Relaxed structures from a DFT study of InI3 adsorbed on hydroxylated α-Al2O3(0001), with 15.3 bridging OH per nm²

They can include metastable forms and reference structures, such as a clean host or a free molecule. Learned potentials proposed many of the starting structures, and made any amorphous part.

The free adsorbate (3 I and 1 In atoms), relaxed in r2SCAN+rVV10:
4
pbc="F F F"
In 0 -0.001 0
I -2.516 -0.812 -0.041
I 1.376 -0.073 2.256
I 1.139 0.886 -2.215

A slab (49 Al, 21 H, 3 I, 1 In and 84 O atoms), relaxed in r2SCAN+rVV10 with the first 35 atoms held:
158
Lattice="12.5758 0 0 -6.2879 10.891 0 0 0 28" pbc="T T F"
Al 0.001 0 5
Al 8.085 1.556 5
Al 3.594 3.112 5
Al -0.897 4.668 5
Al 7.187 6.224 5
Al 2.696 7.78 5
Al -1.796 9.335 5
O 11.002 0.59 5.137
O 1.299 1.069 5.137
O 3.871 1.453 5.137
O 6.511 2.146 5.137
O 9.383 2.625 5.137
O -0.621 3.009 5.137
O 2.019 3.702 5.137
O 4.892 4.181 5.137
O 7.464 4.565 5.137
O -2.472 5.258 5.137
O 0.401 5.737 5.137
O 2.972 6.121 5.137
O 5.612 6.814 5.137
O -4.091 7.293 5.137
O -1.519 7.677 5.137
O 1.121 8.369 5.137
O 3.994 8.848 5.137
O 6.565 9.233 5.137
O -3.37 9.925 5.137
O -0.498 10.404 5.137
O 2.074 10.789 5.137
Al 5.391 1.038 6.002
Al 0.899 2.594 6.002
Al 8.984 4.149 6.002
Al 4.492 5.705 6.002
Al 0.001 7.261 6.002
Al -4.49 8.817 6.002
Al 3.594 10.373 6.002
Al 2.697 0.52 6.282
Al 10.78 2.076 6.281
Al 6.289 3.629 6.28
Al 1.796 5.185 6.281
Al -2.693 6.742 6.28
Al 5.39 8.299 6.276
Al 0.897 9.856 6.279
O 4.279 0.066 7.278
O 6.79 0.56 7.275
O 9.597 0.933 7.279
O -0.217 1.624 7.28
O 2.298 2.116 7.281
O 5.107 2.487 7.276
O 7.87 3.179 7.281
O 10.383 3.673 7.279
O 0.617 4.046 7.282
O 3.376 4.731 7.282
O 5.889 5.226 7.275
O 8.701 5.603 7.277
O -1.112 6.289 7.283
O 1.399 6.779 7.276
O 4.205 7.153 7.277
O 6.971 7.845 7.278
O -3.091 8.337 7.278
O -0.283 8.711 7.279
O 2.477 9.402 7.274
O 4.992 9.895 7.277
O -4.775 10.268 7.275
Al 0.002 0.007 8.147
Al 7.191 6.219 8.138
Al 2.688 7.778 8.132
Al 8.081 1.558 8.157
Al 3.599 3.104 8.155
Al -0.896 4.666 8.156
Al -1.791 9.338 8.152
Al 5.394 1.037 8.616
Al 0.9 2.598 8.619
Al 8.984 4.148 8.617
Al 4.483 5.686 8.605
Al -0.006 7.26 8.617
Al -4.478 8.821 8.603
Al 3.581 10.388 8.603
O 5.793 6.708 9.448
O 3.8 8.738 9.439
O 6.565 9.455 9.448
O -3.177 9.82 9.449
O 8.354 0.119 9.458
O 11.188 0.473 9.471
O 1.114 0.96 9.46
O 3.871 1.672 9.465
O 6.698 2.034 9.468
O 9.204 2.516 9.464
O -0.62 3.239 9.467
O 2.205 3.592 9.485
O 4.706 4.062 9.457
O 7.46 4.793 9.457
O -2.291 5.153 9.469
O 0.218 5.634 9.477
O 2.969 6.332 9.473
O 8.29 7.193 9.472
O -1.521 7.902 9.469
O 1.308 8.256 9.461
O -0.674 10.297 9.467
Al 5.387 8.311 10.268
Al 2.699 0.511 10.4
Al 10.788 2.084 10.401
Al 6.292 3.628 10.405
Al 1.782 5.169 10.42
Al -2.689 6.749 10.415
Al 0.904 9.853 10.401
Al -0.002 0.029 10.727
Al 8.081 1.57 10.73
Al 3.589 3.109 10.726
Al -0.932 4.696 10.729
Al 7.189 6.231 10.702
Al 2.676 7.764 10.688
Al -1.815 9.357 10.719
O 6.015 5.158 11.542
O 2.338 9.307 11.529
O -4.769 10.424 11.531
O 6.956 0.438 11.614
O 9.633 1.094 11.56
O -0.424 1.537 11.619
O 2.445 1.993 11.606
O 5.123 2.666 11.584
O 7.659 3.094 11.616
O 10.516 3.564 11.6
O 0.596 4.227 11.605
O 3.206 4.66 11.572
O 8.701 5.79 11.578
O -1.329 6.216 11.629
H 4.445 6.403 11.607
O 1.57 6.666 11.621
O 4.257 7.367 11.603
O 6.742 7.794 11.616
O -2.977 8.247 11.57
H 7.512 8.402 11.643
O -0.283 8.886 11.591
O 5.133 9.747 11.614
H 4.23 10.131 11.618
O -2.215 10.874 11.619
H 4.817 0.607 11.654
H 0.336 2.138 11.688
H 8.403 3.714 11.678
H -0.598 6.855 11.675
H 7.253 0.275 12.513
H 9.777 1.241 12.497
H 2.752 1.68 12.461
H 5.318 2.887 12.496
H -1.736 3.296 12.463
H 0.667 4.528 12.511
H 3.222 4.72 12.532
H 6.118 5 12.488
H 8.857 5.971 12.505
H 1.856 6.522 12.527
H -2.799 8.081 12.498
H -0.218 9.179 12.502
H 2.268 9.348 12.493
H -4.62 10.458 12.483
In 5.325 8.302 13.407
I 4.836 5.804 14.679
I 3.276 9.753 14.715
I -4.99 9.172 14.763

A slab (49 Al, 21 H, 3 I, 1 In and 84 O atoms), relaxed in r2SCAN+rVV10 with the first 35 atoms held:
158
Lattice="12.5758 0 0 -6.2879 10.891 0 0 0 28" pbc="T T F"
Al 0.001 0 5
Al 8.085 1.556 5
Al 3.594 3.112 5
Al -0.897 4.668 5
Al 7.187 6.224 5
Al 2.696 7.78 5
Al -1.796 9.335 5
O 11.002 0.59 5.137
O 1.299 1.069 5.137
O 3.871 1.453 5.137
O 6.511 2.146 5.137
O 9.383 2.625 5.137
O -0.621 3.009 5.137
O 2.019 3.702 5.137
O 4.892 4.181 5.137
O 7.464 4.565 5.137
O -2.472 5.258 5.137
O 0.401 5.737 5.137
O 2.972 6.121 5.137
O 5.612 6.814 5.137
O -4.091 7.293 5.137
O -1.519 7.677 5.137
O 1.121 8.369 5.137
O 3.994 8.848 5.137
O 6.565 9.233 5.137
O -3.37 9.925 5.137
O -0.498 10.404 5.137
O 2.074 10.789 5.137
Al 5.391 1.038 6.002
Al 0.899 2.594 6.002
Al 8.984 4.149 6.002
Al 4.492 5.705 6.002
Al 0.001 7.261 6.002
Al -4.49 8.817 6.002
Al 3.594 10.373 6.002
Al 2.695 0.52 6.279
Al 10.779 2.075 6.282
Al 6.289 3.631 6.282
Al 1.798 5.187 6.282
Al -2.694 6.74 6.281
Al 5.388 8.298 6.282
Al 0.901 9.855 6.281
O 4.273 0.063 7.281
O 6.788 0.559 7.281
O 9.597 0.933 7.279
O -0.215 1.621 7.279
O 2.298 2.112 7.278
O 5.106 2.488 7.278
O 7.868 3.178 7.282
O 10.381 3.671 7.277
O 0.613 4.045 7.275
O 3.38 4.735 7.277
O 5.891 5.226 7.279
O 8.698 5.602 7.278
O -1.114 6.291 7.281
O 1.4 6.782 7.277
O 4.21 7.156 7.279
O 6.971 7.845 7.283
O -3.093 8.341 7.28
O -0.283 8.713 7.279
O 2.481 9.402 7.279
O 4.994 9.893 7.277
O -4.772 10.265 7.285
Al 3.594 3.116 8.148
Al 7.186 6.219 8.149
Al -1.791 9.334 8.138
Al 6.284 10.889 8.149
Al 8.088 1.556 8.16
Al -0.898 4.666 8.153
Al 2.699 7.779 8.153
Al 5.398 1.042 8.61
Al 0.893 2.6 8.61
Al 8.98 4.146 8.614
Al 4.491 5.704 8.618
Al 0.006 7.258 8.613
Al -4.498 8.814 8.605
Al 3.589 10.376 8.614
O 2.209 3.598 9.443
O 8.36 0.124 9.464
O 11.187 0.482 9.462
O 1.107 0.949 9.458
O 3.874 1.663 9.458
O 6.695 2.036 9.472
O 9.196 2.519 9.468
O -0.624 3.233 9.462
O 4.709 4.07 9.469
O 7.463 4.79 9.468
O -2.291 5.145 9.464
O 0.215 5.629 9.464
O 2.976 6.345 9.469
O 5.799 6.705 9.472
O 8.306 7.192 9.466
O -1.531 7.898 9.457
O 1.312 8.26 9.456
O 3.812 8.744 9.464
O 6.565 9.457 9.473
O -3.185 9.807 9.495
O -0.689 10.302 9.47
Al 2.691 0.532 10.339
Al 10.778 2.077 10.397
Al 6.286 3.624 10.41
Al 1.8 5.182 10.396
Al -2.697 6.734 10.379
Al 5.376 8.3 10.399
Al 0.92 9.858 10.405
Al 12.546 0.034 10.724
Al 8.062 1.575 10.739
Al 3.567 3.126 10.72
Al -0.919 4.688 10.728
Al 7.176 6.23 10.713
Al 2.671 7.796 10.724
Al -1.763 9.333 10.694
O 2.401 1.973 11.496
O 6.821 7.803 11.536
O -0.24 8.879 11.527
H -4.774 9.412 11.463
O 6.923 0.448 11.602
O 9.609 1.103 11.567
O -0.413 1.543 11.617
H 0.327 2.174 11.639
O 5.097 2.645 11.574
O 7.661 3.1 11.628
O -2.05 3.562 11.602
O 0.62 4.211 11.565
O 3.156 4.636 11.624
O 6.047 5.117 11.618
O 8.717 5.805 11.578
O -1.321 6.227 11.604
O 1.536 6.669 11.594
H -0.548 6.817 11.633
O 4.206 7.343 11.6
O 2.288 9.325 11.617
O 5.155 9.79 11.606
H 3.038 9.941 11.646
O -4.73 10.383 11.624
H 8.419 3.708 11.664
H 3.909 5.247 11.69
O -2.879 8.279 11.712
O -2.225 10.848 11.68
H 4.792 0.606 11.772
H -2.362 7.871 12.424
H 7.215 0.175 12.476
H 9.78 1.302 12.487
H 2.469 1.917 12.462
H 5.202 2.851 12.504
H -1.713 3.308 12.465
H 0.804 4.401 12.485
H 6.403 4.823 12.461
H 8.879 6.058 12.487
H 1.852 6.424 12.466
H 4.277 7.666 12.501
H 6.675 7.805 12.493
H -0.121 8.987 12.478
H 5.425 9.648 12.522
In -3.454 10.182 13.496
I 6.975 8.824 14.738
I 2.775 1.72 14.828
I -1.325 8.935 14.797

A slab (49 Al, 21 H and 84 O atoms), relaxed in r2SCAN+rVV10 with the first 35 atoms held:
154
Lattice="12.5758 0 0 -6.2879 10.891 0 0 0 24" pbc="T T F"
Al 0.001 0 5
Al 8.085 1.556 5
Al 3.594 3.112 5
Al -0.897 4.668 5
Al 7.187 6.224 5
Al 2.696 7.78 5
Al -1.796 9.335 5
O 11.002 0.59 5.137
O 1.299 1.069 5.137
O 3.871 1.453 5.137
O 6.511 2.146 5.137
O 9.383 2.625 5.137
O -0.621 3.009 5.137
O 2.019 3.702 5.137
O 4.892 4.181 5.137
O 7.464 4.565 5.137
O -2.472 5.258 5.137
O 0.401 5.737 5.137
O 2.972 6.121 5.137
O 5.612 6.814 5.137
O -4.091 7.293 5.137
O -1.519 7.677 5.137
O 1.121 8.369 5.137
O 3.994 8.848 5.137
O 6.565 9.233 5.137
O -3.37 9.925 5.137
O -0.498 10.404 5.137
O 2.074 10.789 5.137
Al 5.391 1.038 6.002
Al 0.899 2.594 6.002
Al 8.984 4.149 6.002
Al 4.492 5.705 6.002
Al 0.001 7.261 6.002
Al -4.49 8.817 6.002
Al 3.594 10.373 6.002
Al 2.694 0.518 6.281
Al 10.78 2.073 6.281
Al 6.29 3.632 6.28
Al 1.798 5.187 6.28
Al -2.696 6.743 6.28
Al 5.391 8.3 6.284
Al 0.9 9.855 6.28
O 4.278 0.067 7.281
O 6.79 0.559 7.28
O 9.595 0.932 7.276
O -0.214 1.623 7.28
O 2.299 2.116 7.278
O 5.109 2.49 7.281
O 7.869 3.176 7.28
O 10.383 3.671 7.277
O 0.617 4.047 7.279
O 3.377 4.729 7.279
O 5.889 5.225 7.28
O 8.698 5.599 7.276
O -1.113 6.291 7.281
O 1.399 6.784 7.279
O 4.206 7.154 7.28
O 6.97 7.845 7.277
O -3.09 8.339 7.274
O -0.283 8.713 7.28
O 2.475 9.4 7.281
O 4.989 9.893 7.28
O -4.776 10.269 7.279
Al 3.595 3.111 8.143
Al -0.896 4.667 8.142
Al 2.698 7.781 8.146
Al -1.798 9.334 8.144
Al 8.09 1.553 8.151
Al 7.185 6.227 8.151
Al 6.286 10.886 8.163
Al 5.395 1.038 8.612
Al 0.894 2.587 8.609
Al 8.977 4.151 8.608
Al 4.499 5.71 8.618
Al 0 7.265 8.608
Al -4.506 8.821 8.617
Al 3.597 10.367 8.62
O 8.311 7.186 9.449
O 8.365 0.112 9.475
O 11.185 0.497 9.451
O 1.113 0.966 9.467
O 3.87 1.674 9.463
O 6.699 2.033 9.472
O 9.2 2.521 9.461
O -0.615 3.243 9.466
O 2.193 3.583 9.481
O 4.696 4.077 9.479
O 7.464 4.788 9.461
O -2.288 5.15 9.459
O 0.213 5.638 9.469
O 2.96 6.312 9.457
O 5.799 6.705 9.471
O -1.513 7.904 9.467
O 1.301 8.247 9.481
O 3.794 8.735 9.471
O 6.56 9.457 9.469
O -3.183 9.815 9.46
O -0.675 10.301 9.473
Al 2.683 0.512 10.386
Al 10.789 2.078 10.381
Al 6.3 3.638 10.397
Al 1.782 5.176 10.376
Al -2.695 6.747 10.383
Al 0.909 9.844 10.392
Al 5.391 8.309 10.483
Al 12.543 0.007 10.742
Al 8.079 1.575 10.719
Al 3.597 3.112 10.702
Al -0.939 4.69 10.703
Al 7.182 6.258 10.71
Al 2.72 7.756 10.697
Al -1.823 9.357 10.705
O 6.968 0.436 11.632
H 4.821 0.616 11.63
O 9.623 1.114 11.575
O -0.42 1.552 11.619
O 2.465 1.998 11.628
O 5.128 2.648 11.57
O 7.666 3.097 11.628
O -2.049 3.561 11.605
O 0.577 4.269 11.647
O 6.035 5.137 11.59
O 8.717 5.764 11.558
O -1.32 6.216 11.624
O 1.59 6.652 11.644
O 4.217 7.345 11.609
O 6.794 7.76 11.611
O -2.942 8.228 11.6
O -0.3 8.914 11.631
O 2.305 9.284 11.617
O 5.152 9.785 11.608
O -4.763 10.438 11.552
O -2.211 10.88 11.624
H 0.344 2.147 11.672
H 8.415 3.717 11.66
O 3.149 4.603 11.662
H 4.469 6.414 11.697
H -0.584 6.847 11.659
H 7.515 8.403 11.673
H 4.239 10.089 11.709
H 2.881 1.634 12.415
H -1.624 3.275 12.417
H 2.63 4.249 12.39
H 0.533 4.823 12.431
H 2.117 6.398 12.408
H -2.555 7.949 12.433
H 7.422 0.224 12.45
H 9.779 1.423 12.467
H 5.302 2.923 12.47
H 6.362 4.912 12.463
H 8.864 6.037 12.463
H 1.948 9.007 12.463
H -0.322 9.402 12.458
H -4.65 10.603 12.487
